Relaxed structures: P63/mmc BaNiO3(11-20) on Fm-3m RbCl(100)

1 cell of BaNiO3(11-20) on 2 of RbCl(100), with [0001] along [011]; the film is strained by −2.7% and −4.7% in the plane and +2.6% along its normal. The learned potential PET-MAD placed the film on the substrate, for up to three pairs of terminations. DFT then relaxed up to 6 Å on each side of the interface, with the rest of the substrate held and the rest of the film rigid, and the same atoms of each slab alone.

The interface (16 Ba, 12 Cl, 16 Ni, 48 O and 12 Rb atoms), relaxed in r2SCAN+rVV10:
104
Lattice="4.634 0 0 0 9.268 0 0 0 56" pbc="T T F"
Cl 4.629 0.005 7.034
Rb 2.314 2.321 7.037
Cl 4.629 4.639 7.034
Rb 2.314 6.955 7.037
Rb 0.008 0.008 10.294
Cl 2.32 2.325 10.285
Rb 0.008 4.642 10.294
Cl 2.32 6.959 10.285
Cl 0 0 13.579
Rb 2.317 2.317 13.579
Cl 0 4.634 13.579
Rb 2.317 6.951 13.579
Rb 0 0 16.856
Cl 2.317 2.317 16.856
Rb 0 4.634 16.856
Cl 2.317 6.951 16.856
Cl 0.015 0.078 20.1
Rb 2.332 2.295 20.112
Rb 2.332 7.013 20.067
Cl 0.016 4.59 20.315
Cl 2.357 7.16 23.132
Rb 0.038 5.121 23.685
Rb 0.043 8.829 24.548
Cl 2.361 3.143 25.336
O 0.053 6.707 26.332
O 2.37 8.155 26.356
Ba 0.056 4.409 27.581
O 2.37 5.971 27.587
Ni 1.214 7.416 27.552
Ni 3.527 7.416 27.552
O 0.053 8.886 27.566
Ba 2.374 1.145 27.714
O 0.053 6.675 28.837
O 2.37 8.123 28.866
O 0.06 2.075 29.164
O 2.378 3.491 29.172
Ni 1.219 2.785 30.438
Ni 3.537 2.785 30.438
O 0.061 4.221 30.426
Ba 2.376 5.911 30.42
Ba 0.059 8.906 30.437
O 2.378 1.343 30.455
O 0.061 2.078 31.694
O 2.378 3.491 31.693
O 0.06 6.711 32.072
O 2.378 8.117 32.072
Ba 2.379 1.248 33.34
Ba 0.061 4.314 33.339
O 2.377 5.976 33.342
Ni 1.219 7.414 33.339
Ni 3.537 7.415 33.339
O 0.062 8.853 33.337
O 0.06 6.712 34.606
O 2.378 8.119 34.605
O 0.06 2.078 34.952
O 2.378 3.483 34.953
O 2.377 1.342 36.222
Ni 1.219 2.781 36.219
Ni 3.537 2.781 36.219
O 0.062 4.219 36.217
Ba 2.379 5.882 36.22
Ba 0.061 8.948 36.219
O 0.06 2.078 37.487
O 2.378 3.485 37.485
O 0.06 6.711 37.833
O 2.378 8.117 37.833
Ba 2.379 1.248 39.1
Ba 0.061 4.314 39.099
O 2.377 5.976 39.102
Ni 1.219 7.414 39.1
Ni 3.537 7.415 39.1
O 0.062 8.853 39.097
O 0.06 6.712 40.367
O 2.378 8.119 40.366
O 0.06 2.078 40.713
O 2.378 3.483 40.713
O 2.377 1.342 41.982
Ni 1.219 2.781 41.98
Ni 3.537 2.781 41.98
O 0.062 4.219 41.978
Ba 2.379 5.882 41.981
Ba 0.061 8.948 41.98
O 0.06 2.078 43.247
O 2.378 3.485 43.246
O 0.061 6.717 43.679
O 2.379 8.111 43.679
Ba 2.374 1.28 44.854
Ba 0.063 4.281 44.854
O 2.377 5.968 44.941
Ni 1.219 7.414 44.944
Ni 3.536 7.415 44.944
O 0.061 8.86 44.937
O 0.06 6.704 46.23
O 2.378 8.126 46.227
O 0.054 2.044 46.426
O 2.371 3.514 46.428
Ba 2.381 5.699 47.643
Ba 0.053 9.131 47.645
O 2.369 1.305 47.705
Ni 1.211 2.78 47.747
Ni 3.528 2.781 47.747
O 0.054 4.255 47.704
O 0.051 2.07 48.943
O 2.369 3.491 48.943

The strained slab of P63/mmc BaNiO3(11-20) alone (16 Ba, 16 Ni and 48 O atoms), relaxed in r2SCAN+rVV10:
80
Lattice="4.634 0 0 0 9.268 0 0 0 35.84" pbc="T T F"
O 0.06 6.719 6.649
O 2.377 8.117 6.649
Ni 1.218 7.418 7.837
Ni 3.535 7.418 7.837
Ba 2.382 1.078 7.934
Ba 0.064 4.49 7.934
O 2.377 5.954 7.872
O 0.06 8.882 7.872
O 0.06 6.679 9.152
O 2.377 8.157 9.152
O 0.076 2.08 9.386
O 2.393 3.489 9.386
O 2.393 1.346 10.67
Ni 1.235 2.784 10.665
Ni 3.552 2.784 10.665
O 0.076 4.223 10.669
Ba 2.384 5.926 10.703
Ba 0.068 8.91 10.702
O 0.076 2.085 11.923
O 2.393 3.484 11.923
O 0.071 6.715 12.334
O 2.389 8.121 12.334
Ba 2.389 1.252 13.601
Ba 0.071 4.318 13.6
O 2.387 5.98 13.603
Ni 1.229 7.418 13.6
Ni 3.547 7.419 13.6
O 0.072 8.857 13.598
O 0.07 6.716 14.868
O 2.389 8.123 14.866
O 0.071 2.081 15.214
O 2.389 3.487 15.214
O 2.387 1.346 16.483
Ni 1.229 2.784 16.481
Ni 3.547 2.785 16.481
O 0.072 4.223 16.479
Ba 2.389 5.886 16.481
Ba 0.071 8.952 16.48
O 0.07 2.082 17.748
O 2.389 3.489 17.747
O 0.071 6.715 18.094
O 2.389 8.121 18.094
Ba 2.389 1.252 19.362
Ba 0.071 4.318 19.361
O 2.387 5.98 19.363
Ni 1.229 7.418 19.361
Ni 3.547 7.419 19.361
O 0.072 8.857 19.359
O 0.07 6.716 20.628
O 2.389 8.123 20.627
O 0.071 2.081 20.974
O 2.389 3.487 20.975
O 2.387 1.346 22.244
Ni 1.229 2.784 22.241
Ni 3.547 2.785 22.241
O 0.072 4.223 22.239
Ba 2.389 5.886 22.242
Ba 0.071 8.952 22.241
O 0.07 2.082 23.509
O 2.389 3.489 23.507
O 0.072 6.72 23.94
O 2.389 8.115 23.941
Ba 2.385 1.284 25.115
Ba 0.073 4.285 25.115
O 2.388 5.972 25.202
Ni 1.229 7.418 25.206
Ni 3.546 7.418 25.205
O 0.072 8.864 25.198
O 0.07 6.708 26.491
O 2.389 8.13 26.488
O 0.065 2.048 26.688
O 2.381 3.518 26.69
Ba 2.391 5.703 27.904
Ba 0.064 9.135 27.907
O 2.38 1.309 27.967
Ni 1.221 2.784 28.009
Ni 3.538 2.784 28.009
O 0.065 4.259 27.965
O 0.061 2.073 29.204
O 2.38 3.495 29.205
